Relaxed point defects in ZnMgSiO4 (Pnma)

Each is one defect in a periodic cell, named by the atoms that it adds and removes. Nearby atoms may have rearranged, and its site needn't be the most stable one. Unless it was free, the lattice is the bulk crystal's, which may come from another functional.

O in place of one Si atom (Mg16O65Si15Zn16, charge -6), loosely relaxed in r2SCAN:
112
Lattice="0 -5.9802 -9.5501 0 5.9802 -9.5501 10.2555 -5.9802 0" pbc="T T T"
Mg 2.242 -1.266 -17.101
Mg 7.988 -4.426 -16.754
Zn 5.054 -2.983 -16.731
O 0.548 -1.418 -15.762
O 8.509 -6.164 -15.698
O 6.121 -4.467 -15.589
O 3.375 -0.21 -15.41
O 3.513 -2.851 -15.302
O 5.642 -1.433 -15.343
O 0.936 1.651 -15.184
Si 4.117 -1.473 -14.686
Zn 10.239 -5.849 -14.378
Mg 2.814 -4.488 -14.352
Zn 0.015 -2.901 -14.359
Mg 7.371 -1.47 -14.331
Si 6.082 -4.47 -13.966
O 9.262 -7.397 -13.267
O 6.862 -5.737 -13.276
O 4.58 -4.53 -13.322
O 6.755 -3.141 -13.288
O 1.639 -3.148 -13.086
O 4.102 -1.42 -13.067
O 1.77 0.323 -12.896
O 9.713 -4.464 -12.837
O 1.63 2.945 -12.809
Si 0.936 -4.439 -12.321
Si 0.983 1.575 -12.192
Mg 2.25 -1.502 -11.972
Zn 5.166 -5.984 -11.858
Zn 5.161 -2.913 -11.887
Mg 7.974 -4.475 -11.843
Zn 4.917 -0.029 -11.703
Si 9.229 -7.452 -11.604
Si 9.043 -1.424 -11.621
O 8.328 -8.671 -11.067
O 0.495 -1.394 -11.063
O 0.276 4.755 -11.054
O 8.394 -2.743 -10.954
O 8.207 -0.205 -10.99
O 8.514 -6.148 -10.893
O 3.464 -2.936 -10.867
O 1.045 -4.471 -10.76
O 6.184 -4.458 -10.82
O 6.074 1.428 -10.81
O 3.556 -6.089 -10.75
O 0.981 1.571 -10.563
O 3.719 2.901 -10.639
O 5.59 -7.448 -10.511
O 5.464 -1.547 -10.44
O 3.21 -0.368 -10.444
Si 3.859 -7.543 -9.886
Mg 2.778 -4.453 -9.683
Si 3.73 -1.776 -9.661
Mg 7.393 -7.5 -9.562
Mg 7.315 -1.478 -9.561
O 2.171 4.348 -9.639
Zn 0.07 -0.156 -9.528
Mg 2.836 1.444 -9.519
Zn 0.482 3.322 -9.545
Zn 0.142 -5.708 -9.446
Si 6.146 -4.452 -9.209
Si 6.075 1.481 -9.194
O 2.373 -2.543 -8.768
O 4.619 -4.42 -8.589
O 6.741 -9.157 -8.508
O 6.834 -5.745 -8.481
O 6.874 -3.178 -8.475
O 9.321 -1.499 -8.481
O 6.839 0.213 -8.485
O 4.577 1.432 -8.479
O 9.494 -10.384 -8.351
O 9.137 -7.353 -8.445
O 4.247 -7.458 -8.252
O 1.852 -5.474 -8.281
O 1.646 0.181 -8.168
O 9.715 -4.45 -8.146
O 4.368 -1.426 -8.138
O 1.826 2.676 -7.95
Zn 0.909 -3.995 -7.544
Si 0.923 1.461 -7.449
Zn 5.101 -5.972 -7.232
Mg 7.979 -4.456 -7.156
Zn 5.095 -2.992 -7.155
Mg 2.36 -1.388 -7.183
Zn 5.264 -0.014 -7.123
Si 9.222 -7.454 -6.866
Si 9.281 -1.442 -6.869
O 0.513 -1.528 -6.246
O 8.46 -8.705 -6.13
O 8.554 -6.14 -6.096
O 6.052 -4.463 -6.057
O 8.563 -2.743 -6.127
O 3.418 -2.783 -5.793
O 3.398 -0.201 -5.789
O 0.891 1.443 -5.823
O 5.666 -1.469 -5.702
Si 4.129 -1.485 -5.077
Zn 10.142 -5.955 -4.753
Mg 2.777 -4.5 -4.818
Zn 0.004 -2.907 -4.697
Mg 7.441 -1.477 -4.727
Si 6.032 -4.519 -4.422
O 6.831 -5.768 -3.788
O 4.536 -4.557 -3.754
O 6.738 -3.187 -3.757
O 9.151 -7.461 -3.717
O 4.114 -1.495 -3.48
O 1.641 0.245 -3.52
O 9.653 -4.442 -3.406
Mg 7.9 -4.448 -2.335
Zn 5.216 -2.916 -2.341
Mg 2.137 -1.304 -2.27

O in place of one Si atom (Mg16O65Si15Zn16, charge -1, atomic moments summing to 0.9 μB), loosely relaxed in r2SCAN:
112
Lattice="0 -5.9802 -9.5501 0 5.9802 -9.5501 10.2555 -5.9802 0" pbc="T T T"
Mg 7.992 -4.486 -16.749
Zn 5.116 -2.998 -16.721
Mg 2.295 -1.512 -16.675
O 8.577 -6.169 -15.685
O 0.536 -1.541 -15.693
O 6.118 -4.496 -15.604
O 3.445 -2.801 -15.365
O 3.478 -0.219 -15.355
O 1.101 1.31 -15.375
O 5.698 -1.523 -15.339
Si 4.187 -1.516 -14.658
Mg 2.832 -4.497 -14.372
Zn 10.238 -6.037 -14.307
Mg 7.446 -1.509 -14.281
Si 6.12 -4.501 -13.985
O 6.838 -5.791 -13.275
O 4.595 -4.5 -13.32
O 6.839 -3.204 -13.277
O 9.276 -7.479 -13.221
O 9.733 -4.495 -12.986
O 1.712 -3.215 -13.002
O 4.17 -1.508 -13.042
O 1.718 0.18 -12.974
O 1.705 2.779 -13.017
Si 1.001 -4.51 -12.279
Si 0.993 1.483 -12.299
Mg 2.284 -1.533 -11.958
Zn 5.093 -5.966 -11.925
Mg 7.975 -4.502 -11.9
Zn 5.146 -3 -11.936
Zn 5.143 -0.009 -11.931
Si 9.254 -7.488 -11.584
Si 9.267 -1.519 -11.606
O 8.411 -8.709 -10.956
O 8.593 -6.146 -10.895
O 8.578 -2.83 -10.9
O 0.515 -1.541 -10.933
O 8.473 -0.258 -10.948
O 0.52 4.516 -10.917
O 6.114 -4.498 -10.827
O 6.083 1.502 -10.824
O 1.042 -4.548 -10.68
O 0.987 1.502 -10.677
O 5.631 -7.45 -10.553
O 3.383 -6.165 -10.566
O 3.487 -2.801 -10.641
O 5.686 -1.492 -10.576
O 3.426 -0.212 -10.596
O 3.407 3.197 -10.604
Si 4.109 -7.464 -9.887
Si 4.164 -1.501 -9.901
Zn 10.107 -11.834 -9.551
Zn 0.02 -0.028 -9.56
Mg 2.821 1.491 -9.6
Zn 0.005 3.011 -9.558
Mg 7.424 -7.501 -9.523
Mg 2.764 -4.405 -9.506
Mg 7.419 -1.487 -9.515
Zn 0.101 -3.032 -9.342
Si 6.107 -4.493 -9.205
Si 6.07 1.503 -9.2
O 9.251 -10.398 -8.676
O 6.721 -9.13 -8.493
O 6.816 -5.792 -8.495
O 4.589 -4.484 -8.534
O 6.833 -3.198 -8.508
O 1.846 -2.865 -8.545
O 6.764 0.191 -8.506
O 4.544 1.492 -8.538
O 9.244 -7.421 -8.435
O 9.272 -1.504 -8.446
O 4.089 -7.46 -8.263
O 4.206 -1.489 -8.28
O 9.711 -4.471 -8.178
O 1.703 0.233 -8.226
O 1.689 2.82 -8.207
O 1.72 -5.66 -8.002
Si 0.973 1.515 -7.517
O 0.99 -4.634 -7.276
Zn 5.125 -5.991 -7.168
Zn 5.126 -2.996 -7.166
Mg 2.309 -1.473 -7.238
Zn 5.143 -0.003 -7.162
Mg 7.964 -4.498 -7.126
Si 9.286 -7.486 -6.826
Si 9.279 -1.498 -6.827
O 0.559 -1.526 -6.169
O 8.592 -8.802 -6.132
O 8.575 -6.196 -6.092
O 6.109 -4.497 -6.051
O 8.542 -2.787 -6.118
O 0.978 1.49 -5.894
O 3.439 -2.802 -5.828
O 5.672 -1.503 -5.776
O 3.438 -0.202 -5.832
Si 4.147 -1.501 -5.124
Mg 2.902 -4.506 -4.819
Zn 0.025 -3.029 -4.829
Zn 10.236 -3.016 -4.763
Zn 0.016 -0.027 -4.773
Mg 7.427 -1.504 -4.734
Si 6.119 -4.494 -4.427
O 9.296 -7.517 -3.681
O 6.83 -5.793 -3.734
O 4.603 -4.488 -3.749
O 6.824 -3.192 -3.736
O 4.14 -1.495 -3.498
O 1.702 0.179 -3.479
O 9.724 -4.501 -3.386
Zn 5.149 -2.971 -2.38
Mg 2.274 -1.491 -2.423
Mg 7.966 -4.473 -2.307

O in place of one Si atom (Mg16O65Si15Zn16, charge -3, atomic moments summing to 0.9 μB), loosely relaxed in r2SCAN:
112
Lattice="0 -5.9802 -9.5501 0 5.9802 -9.5501 10.2555 -5.9802 0" pbc="T T T"
O 1.376 -0.43 -18.152
Mg 8.09 -4.417 -16.758
Zn 5.129 -2.995 -16.711
Mg 2.28 -1.513 -16.69
O 8.521 -6.164 -15.7
O 0.502 -1.541 -15.724
O 6.124 -4.48 -15.595
O 3.446 -2.802 -15.357
O 3.441 -0.225 -15.357
O 5.68 -1.505 -15.333
O 0.962 1.473 -15.264
Si 4.169 -1.502 -14.652
Mg 2.829 -4.486 -14.352
Zn 0.016 0.078 -14.386
Zn 10.232 -8.944 -14.313
Mg 7.442 -1.494 -14.289
Si 6.11 -4.491 -13.972
O 6.851 -5.768 -13.262
O 4.591 -4.518 -13.327
O 6.807 -3.179 -13.272
O 9.277 -7.427 -13.232
O 1.684 -3.196 -13.034
O 4.147 -1.481 -13.046
O 1.701 0.176 -12.878
O 1.756 2.783 -12.901
O 9.71 -4.442 -12.847
Si 0.978 -4.481 -12.287
Si 0.986 1.501 -12.243
Mg 2.272 -1.535 -11.978
Zn 5.09 -5.94 -11.91
Mg 7.975 -4.492 -11.871
Zn 5.241 -2.905 -11.884
Zn 4.975 -0.052 -11.759
Si 9.233 -7.489 -11.594
Si 9.247 -1.522 -11.607
O 8.35 -8.704 -11.013
O 0.497 4.421 -10.969
O 8.582 -6.155 -10.873
O 8.456 -2.765 -10.897
O 0.485 -1.577 -10.939
O 8.523 -0.2 -10.944
O 6.16 -4.524 -10.807
O 3.549 -2.951 -10.845
O 6.044 1.484 -10.821
O 1.046 -4.499 -10.69
O 5.645 -7.466 -10.559
O 3.42 -6.188 -10.595
O 0.975 1.505 -10.605
O 3.423 3.167 -10.556
O 5.52 -1.511 -10.454
O 3.256 -0.339 -10.497
Si 4.133 -7.482 -9.884
Mg 2.835 -4.392 -9.674
Si 3.778 -1.721 -9.712
Zn 0.014 0.007 -9.569
Zn 9.937 -11.698 -9.514
Mg 7.446 -7.509 -9.532
Mg 7.322 -1.518 -9.529
Mg 2.803 1.442 -9.548
Zn 0.055 3.089 -9.506
Zn 0.386 -2.924 -9.291
Si 6.129 -4.509 -9.189
Si 6.08 1.506 -9.197
O 2.28 -2.45 -8.875
O 4.599 -4.466 -8.565
O 9.497 -10.196 -8.502
O 6.727 -9.118 -8.509
O 6.804 -5.818 -8.473
O 6.859 -3.234 -8.471
O 6.857 0.24 -8.519
O 4.565 1.473 -8.524
O 9.268 -7.364 -8.441
O 9.171 -1.518 -8.443
O 4.127 -7.469 -8.261
O 4.349 -1.462 -8.164
O 1.693 0.241 -8.168
O 1.715 2.791 -8.174
O 9.706 -4.431 -8.149
O 2.112 -5.408 -8.034
Si 0.96 1.52 -7.483
Zn 5.077 -5.975 -7.164
Mg 2.348 -1.425 -7.184
Zn 5.255 -0.019 -7.153
Mg 7.954 -4.471 -7.104
Zn 5.128 -2.993 -7.128
Si 9.277 -7.435 -6.831
Si 9.234 -1.486 -6.826
O 0.553 -1.479 -6.198
O 8.51 -8.701 -6.136
O 8.582 -6.133 -6.092
O 8.509 -2.774 -6.085
O 6.055 -4.505 -6.028
O 0.966 1.505 -5.863
O 3.443 -2.784 -5.801
O 3.413 -0.196 -5.788
O 5.679 -1.472 -5.71
Si 4.143 -1.484 -5.094
Mg 2.734 -4.497 -4.859
Zn 0.05 -3.07 -4.88
Zn 0.001 -0.025 -4.761
Mg 7.432 -1.495 -4.703
Si 6.05 -4.534 -4.395
O 9.272 -7.499 -3.688
O 6.825 -5.8 -3.728
O 4.539 -4.539 -3.72
O 6.761 -3.209 -3.737
O 4.13 -1.49 -3.47
O 1.681 0.192 -3.453
O 9.702 -4.476 -3.388
Mg 7.922 -4.469 -2.353
Zn 5.1 -2.993 -2.39
Mg 2.257 -1.497 -2.398

O in place of one Si atom (Mg16O65Si15Zn16, charge -5, atomic moments summing to 0.9 μB), loosely relaxed in r2SCAN:
112
Lattice="0 -5.9802 -9.5501 0 5.9802 -9.5501 10.2555 -5.9802 0" pbc="T T T"
Mg 2.279 -1.32 -16.909
Mg 8 -4.415 -16.727
Zn 5.102 -2.972 -16.718
O 8.524 -6.157 -15.697
O 0.551 -1.441 -15.75
O 6.111 -4.472 -15.599
O 3.401 -0.176 -15.384
O 3.447 -2.791 -15.344
O 5.647 -1.461 -15.303
O 0.961 1.641 -15.291
Si 4.115 -1.464 -14.67
Mg 2.809 -4.465 -14.369
Zn 0.026 0.136 -14.412
Zn 10.254 -8.886 -14.336
Mg 7.384 -1.472 -14.295
Si 6.074 -4.47 -13.973
O 9.259 -7.396 -13.265
O 6.811 -5.763 -13.277
O 4.567 -4.481 -13.336
O 6.785 -3.17 -13.286
O 1.648 -3.17 -13.063
O 4.089 -1.439 -13.053
O 9.709 -4.425 -12.866
O 1.722 0.28 -12.935
O 1.7 2.865 -12.912
Si 0.939 -4.469 -12.328
Si 0.981 1.562 -12.224
Mg 2.226 -1.504 -11.972
Zn 5.215 -6.022 -11.87
Mg 7.968 -4.443 -11.855
Zn 5.127 -2.964 -11.891
Zn 4.97 -0.071 -11.745
Si 9.226 -7.444 -11.605
Si 9.128 -1.449 -11.623
O 8.331 -8.664 -11.053
O 0.398 4.519 -11.111
O 8.333 -2.689 -10.965
O 0.486 -1.395 -11.044
O 8.507 -6.131 -10.908
O 8.444 -0.141 -10.925
O 3.565 -6.072 -10.772
O 1.018 -4.552 -10.761
O 6.169 -4.472 -10.817
O 3.435 -2.944 -10.833
O 6.049 1.441 -10.813
O 0.991 1.577 -10.596
O 3.495 3.072 -10.619
O 5.569 -7.493 -10.499
O 5.464 -1.565 -10.45
O 3.208 -0.38 -10.449
Si 3.886 -7.443 -9.834
Mg 2.763 -4.481 -9.703
Si 3.758 -1.771 -9.682
Mg 7.399 -7.507 -9.555
Mg 7.331 -1.503 -9.559
Zn 10.185 -11.635 -9.497
Zn 0.029 -0.131 -9.536
Mg 2.816 1.413 -9.529
Zn 0.515 3.346 -9.504
O 2.182 4.581 -9.396
Si 6.13 -4.462 -9.204
Si 6.08 1.484 -9.193
O 2.312 -2.644 -8.688
O 4.601 -4.435 -8.584
O 6.763 -9.171 -8.498
O 6.827 -5.749 -8.479
O 6.851 -3.183 -8.466
O 9.325 -1.478 -8.483
O 6.833 0.201 -8.506
O 4.57 1.462 -8.512
O 9.126 -7.341 -8.435
O 9.517 -10.319 -8.307
O 1.792 -5.576 -8.312
O 4.307 -7.436 -8.216
O 9.705 -4.466 -8.153
O 4.322 -1.432 -8.151
O 1.648 0.17 -8.179
O 1.803 2.666 -8.036
Zn 0.978 -3.878 -7.658
Si 0.918 1.449 -7.47
Zn 5.14 -5.958 -7.182
Zn 5.086 -3.002 -7.154
Mg 2.355 -1.385 -7.174
Mg 7.975 -4.454 -7.147
Zn 5.248 -0.014 -7.147
Si 9.207 -7.435 -6.856
Si 9.285 -1.441 -6.865
O 0.503 -1.495 -6.237
O 8.466 -8.696 -6.11
O 8.533 -6.129 -6.079
O 8.564 -2.742 -6.135
O 6.051 -4.478 -6.022
O 3.432 -2.77 -5.801
O 3.426 -0.184 -5.8
O 0.913 1.466 -5.847
O 5.68 -1.477 -5.732
Si 4.151 -1.476 -5.096
Zn 10.248 -8.925 -4.761
Zn 10.174 -5.968 -4.773
Mg 2.759 -4.456 -4.811
Mg 7.444 -1.488 -4.728
Si 6.029 -4.511 -4.386
O 9.171 -7.448 -3.715
O 6.787 -5.783 -3.715
O 4.525 -4.52 -3.713
O 6.749 -3.189 -3.741
O 4.127 -1.492 -3.493
O 1.647 0.222 -3.538
O 9.662 -4.445 -3.427
Mg 2.237 -1.384 -2.402
Mg 7.922 -4.429 -2.333
Zn 5.114 -2.956 -2.313

Mg in place of one O atom (Mg17O63Si16Zn16, charge +2), loosely relaxed in r2SCAN:
112
Lattice="0 -5.9802 -9.5501 0 5.9802 -9.5501 10.2555 -5.9802 0" pbc="T T T"
Mg 7.951 -4.47 -16.677
Zn 5.045 -3.034 -16.728
Mg 2.24 -1.626 -16.727
O 8.556 -6.12 -15.661
O 0.543 -1.428 -15.735
O 6.096 -4.485 -15.603
O 3.417 -2.759 -15.396
O 1.003 1.561 -15.44
O 3.464 -0.167 -15.342
O 5.711 -1.616 -15.246
Si 4.151 -1.482 -14.664
Mg 2.838 -4.489 -14.378
Zn 10.244 -5.944 -14.324
Zn 10.245 -2.995 -14.333
Mg 7.47 -1.6 -14.111
Si 6.097 -4.51 -13.979
O 9.287 -7.472 -13.25
O 6.79 -5.815 -13.272
O 4.57 -4.475 -13.33
O 6.836 -3.247 -13.228
O 4.14 -1.488 -13.052
O 9.692 -4.473 -12.951
O 1.677 -3.172 -13.012
O 1.69 0.232 -13.001
O 1.672 2.818 -12.988
Si 0.941 -4.465 -12.336
Si 0.955 1.516 -12.286
Zn 5.119 -5.982 -11.957
Mg 2.287 -1.462 -12.009
Mg 7.936 -4.495 -11.866
Zn 5.119 -2.996 -11.944
Zn 5.12 0.022 -11.937
Si 9.287 -7.473 -11.631
Si 9.276 -1.492 -11.598
O 0.546 -1.482 -10.952
O 8.575 -8.778 -10.927
O 8.549 -6.195 -10.916
O 8.558 -2.78 -10.892
O 8.512 -0.194 -10.935
O 0.529 4.541 -10.909
O 6.037 -4.48 -10.802
O 6.11 1.52 -10.841
O 0.893 -4.475 -10.708
O 0.967 1.517 -10.668
O 5.644 -7.481 -10.578
O 3.431 -6.128 -10.577
O 3.42 -2.767 -10.621
O 5.66 -1.483 -10.586
O 3.425 -0.178 -10.621
O 3.391 3.223 -10.601
Si 4.13 -7.46 -9.908
Si 4.143 -1.469 -9.918
Mg 2.677 -4.398 -9.832
Zn 10.247 -8.929 -9.565
Mg 7.43 -7.508 -9.625
Zn 10.249 -5.972 -9.594
Mg 2.825 1.502 -9.625
Zn 0.018 3.017 -9.567
Mg 7.394 -1.49 -9.543
Si 5.961 -4.484 -9.169
Si 6.11 1.518 -9.219
O 6.847 -5.785 -8.594
O 4.581 1.512 -8.557
O 6.816 -9.139 -8.501
O 9.254 -7.496 -8.471
O 6.791 -3.192 -8.507
O 9.267 -1.463 -8.457
O 6.835 0.223 -8.517
O 4.125 -7.407 -8.271
O 1.67 -3.11 -8.264
O 4.156 -1.491 -8.295
O 9.79 -10.537 -8.18
O 9.726 -4.478 -8.211
O 1.692 0.193 -8.249
O 1.705 2.779 -8.237
O 2 -5.624 -8.112
Mg 3.926 -5.523 -7.569
Si 1.04 -4.422 -7.506
Si 0.985 1.48 -7.538
Mg 8.045 -4.259 -7.222
Zn 5.187 -2.952 -7.212
Mg 2.301 -1.453 -7.232
Zn 5.144 0.004 -7.17
Si 9.259 -7.486 -6.854
Zn 6.496 -6.35 -6.835
Si 9.274 -1.415 -6.834
O 8.408 -6.205 -6.24
O 0.503 -1.417 -6.17
O 8.57 -8.774 -6.111
O 6.135 -4.51 -6.072
O 8.564 -2.716 -6.13
O 3.449 -2.828 -5.869
O 0.974 1.508 -5.915
O 5.67 -1.515 -5.813
O 3.418 -0.22 -5.846
Si 4.145 -1.516 -5.145
Zn 10.245 -2.97 -4.815
Zn 0.101 -0.026 -4.768
Mg 2.816 -4.448 -4.739
Mg 7.421 -1.484 -4.738
Si 6.112 -4.481 -4.432
O 6.819 -5.798 -3.759
O 4.595 -4.47 -3.767
O 9.3 -7.466 -3.674
O 6.837 -3.19 -3.747
O 9.693 -4.501 -3.475
O 4.127 -1.507 -3.522
O 1.705 0.217 -3.443
Mg 7.952 -4.469 -2.387
Zn 5.122 -2.976 -2.399
Mg 2.282 -1.489 -2.436
Zn 10.066 -5.904 -0.072

Mg in place of one O atom (Mg17O63Si16Zn16, charge +4), loosely relaxed in r2SCAN:
112
Lattice="0 -5.9802 -9.5501 0 5.9802 -9.5501 10.2555 -5.9802 0" pbc="T T T"
Zn 5.213 -2.948 -16.676
Mg 7.933 -4.506 -16.631
Mg 2.411 -1.724 -16.502
O 0.612 -1.448 -15.751
O 8.59 -6.18 -15.693
O 6.113 -4.495 -15.6
O 8.497 -2.822 -15.624
O 3.444 -0.226 -15.368
O 1.025 1.471 -15.363
O 3.538 -2.819 -15.294
O 5.727 -1.448 -15.346
Si 4.229 -1.474 -14.634
Mg 2.863 -4.496 -14.337
Zn 0.03 -2.953 -14.311
Zn 0.065 -0.007 -14.325
Zn 10.107 -3.037 -14.169
Mg 7.417 -1.511 -14.244
Si 6.107 -4.502 -13.98
O 9.299 -7.449 -13.254
O 6.835 -5.798 -13.287
O 4.6 -4.499 -13.288
O 6.845 -3.209 -13.281
O 1.703 -3.146 -12.977
O 4.219 -1.452 -13.026
O 1.758 0.234 -12.969
O 9.737 -4.538 -12.907
O 1.645 2.854 -12.937
Si 0.994 -4.433 -12.259
Si 1.014 1.499 -12.259
Mg 7.947 -4.532 -11.981
Zn 5.181 -2.971 -11.966
Mg 2.336 -1.467 -11.997
Zn 5.146 -5.955 -11.927
Zn 5.129 0.061 -11.949
Si 9.268 -7.436 -11.633
Si 9.311 -1.433 -11.597
O 8.589 -2.774 -10.995
O 0.542 -1.478 -10.955
O 0.567 4.681 -10.967
O 8.532 -8.731 -10.929
O 8.562 -6.148 -10.897
O 8.524 -0.168 -10.889
O 6.147 -4.504 -10.835
O 6.095 1.563 -10.826
O 3.487 -2.75 -10.662
O 3.368 -6.108 -10.552
O 0.99 -4.465 -10.616
O 5.709 -1.454 -10.613
O 3.455 -0.197 -10.61
O 1.024 1.531 -10.622
O 5.567 -7.494 -10.539
O 3.19 3.284 -10.448
Si 4.065 -7.415 -9.852
Si 4.207 -1.48 -9.934
Mg 1.297 3.332 -9.875
Zn 10.186 -8.956 -9.677
Mg 2.942 -4.337 -9.68
Zn 10.015 -11.738 -9.566
Mg 7.395 -7.432 -9.551
Mg 7.317 -1.26 -9.558
Zn 0.052 -0.031 -9.596
Mg 2.944 1.322 -9.514
Si 6.173 -4.482 -9.218
Zn 8.921 -3.317 -9.22
Si 6.12 1.594 -9.203
O 7.024 -3.183 -8.63
O 6.82 -9.075 -8.486
O 9.208 -7.5 -8.512
O 6.862 -5.764 -8.464
O 4.673 -4.395 -8.539
O 9.363 -1.446 -8.485
O 6.897 0.321 -8.506
O 4.619 1.538 -8.505
O 4.249 -1.47 -8.309
O 4.039 -7.391 -8.228
O 1.996 -3.36 -8.221
O 1.692 0.156 -8.201
O 9.84 -10.323 -8.105
O 9.7 -4.599 -8.118
O 1.735 2.741 -8.108
Si 0.978 1.44 -7.474
Mg 2.474 -1.458 -7.272
Zn 5.112 -5.953 -7.166
Si 0.835 -3.735 -7.195
Zn 5.066 -3.014 -7.113
Zn 5.171 0.027 -7.146
Mg 7.964 -4.607 -6.958
Si 9.233 -7.604 -6.906
Si 9.34 -1.469 -6.832
O 0.569 -2.112 -6.583
O 8.649 -2.808 -6.182
O 8.802 -6.26 -6.097
O 6.139 -4.47 -6.065
O 0.976 1.449 -5.86
O 3.435 -2.781 -5.812
O 5.682 -1.502 -5.807
O 3.434 -0.205 -5.834
Si 4.173 -1.484 -5.117
Mg 2.865 -4.501 -4.8
Mg 7.447 -1.466 -4.771
Zn 10.168 -5.866 -4.679
Si 6.13 -4.459 -4.439
O 6.88 -5.743 -3.751
O 4.618 -4.441 -3.763
O 6.859 -3.154 -3.756
O 9.299 -7.43 -3.672
O 4.168 -1.478 -3.488
O 1.685 0.264 -3.472
O 9.714 -4.431 -3.339
Mg 2.335 -1.371 -2.581
Mg 7.934 -4.425 -2.38
Zn 5.245 -2.911 -2.441

Mg in place of one O atom (Mg17O63Si16Zn16, charge -2), loosely relaxed in r2SCAN:
112
Lattice="0 -5.9802 -9.5501 0 5.9802 -9.5501 10.2555 -5.9802 0" pbc="T T T"
Mg 2.305 -1.478 -16.773
Mg 7.962 -4.485 -16.68
Zn 5.188 -2.984 -16.718
O 8.499 -6.29 -15.689
O 5.993 -4.496 -15.666
O 0.558 -1.412 -15.666
O 3.404 -2.766 -15.396
O 3.426 -0.187 -15.408
O 5.643 -1.447 -15.33
Si 4.125 -1.49 -14.683
Mg 2.93 -4.497 -14.396
Zn 8.735 -3.907 -14.268
Mg 7.4 -1.431 -14.296
Mg 10.186 -6.017 -14.23
Si 6.411 -4.43 -14.019
O 4.702 -4.494 -13.406
O 9.273 -7.52 -13.207
O 6.764 -5.859 -13.142
O 6.656 -2.981 -13.117
O 4.088 -1.437 -13.069
O 1.707 0.181 -13.08
O 1.738 -3.218 -13.007
O 1.753 2.706 -13.014
O 9.699 -4.792 -12.492
Si 1.018 -4.52 -12.321
Si 1.012 1.446 -12.261
Zn 5.094 -5.953 -12.02
Zn 5.047 -3.045 -11.99
Mg 2.302 -1.494 -12.008
Zn 5.205 -0.061 -11.959
Mg 7.908 -4.586 -11.706
Si 9.274 -7.512 -11.583
Si 9.266 -1.527 -11.603
O 0.56 -1.472 -10.969
O 0.555 4.445 -10.976
O 8.64 -8.86 -10.888
O 8.597 -0.215 -10.855
O 6.144 1.46 -10.866
O 8.48 -6.314 -10.797
O 6.106 -4.504 -10.763
O 8.563 -2.804 -10.837
O 1.026 -4.519 -10.707
O 5.705 -7.507 -10.553
O 3.485 -6.181 -10.635
O 3.487 -2.806 -10.638
O 3.433 -0.23 -10.622
O 1.159 1.494 -10.634
O 3.45 3.197 -10.611
O 5.703 -1.468 -10.531
Si 4.187 -7.479 -9.913
Si 4.181 -1.5 -9.913
Mg 2.863 -4.497 -9.65
Zn 0.064 0.01 -9.606
Mg 2.89 1.488 -9.605
Zn 0.071 2.979 -9.587
Mg 7.445 -7.495 -9.475
Zn 0.039 -5.977 -9.543
Zn 0.033 -3.015 -9.542
Mg 7.461 -1.51 -9.5
Si 6.116 -4.495 -9.161
Si 6.133 1.46 -9.242
O 6.837 -9.196 -8.569
O 4.61 1.467 -8.604
O 9.353 -7.409 -8.494
O 4.593 -4.486 -8.509
O 6.847 -3.197 -8.467
O 6.868 0.188 -8.52
O 6.841 -5.786 -8.447
O 1.771 -3.164 -8.398
O 9.334 -1.529 -8.442
O 4.18 -7.485 -8.288
O 1.763 -5.809 -8.324
O 4.168 -1.501 -8.287
O 9.765 -4.482 -8.221
O 1.749 0.206 -8.224
O 1.729 2.804 -8.203
O 9.812 -10.472 -8.131
Si 1.166 -4.468 -7.505
Si 1.02 1.492 -7.518
Mg 2.314 -1.509 -7.281
Zn 5.133 -5.98 -7.153
Zn 5.143 -2.986 -7.157
Zn 5.114 0.018 -7.155
Mg 8.013 -4.472 -7.137
Si 9.258 -7.394 -6.872
Si 9.314 -1.53 -6.822
O 8.19 -8.483 -6.39
O 0.54 -1.584 -6.238
O 8.722 -6.041 -6.111
O 8.654 -2.859 -6.12
O 6.146 -4.472 -6.043
O 1.035 1.474 -5.9
O 3.446 -2.834 -5.831
O 5.665 -1.517 -5.779
O 3.39 -0.259 -5.846
Zn 0.612 -3.456 -5.416
Si 4.14 -1.52 -5.127
Mg 2.958 -4.547 -4.767
Zn 0.012 2.925 -4.798
Mg 7.418 -1.46 -4.711
Zn 0.067 -0.153 -4.741
Si 6.161 -4.461 -4.426
O 9.189 -7.465 -3.655
O 6.882 -5.75 -3.729
O 4.651 -4.49 -3.748
O 6.87 -3.168 -3.725
O 4.118 -1.552 -3.512
O 1.738 0.157 -3.468
O 9.755 -4.528 -3.423
Mg 2.307 -1.559 -2.453
Zn 5.199 -2.973 -2.383
Mg 8.021 -4.53 -2.348
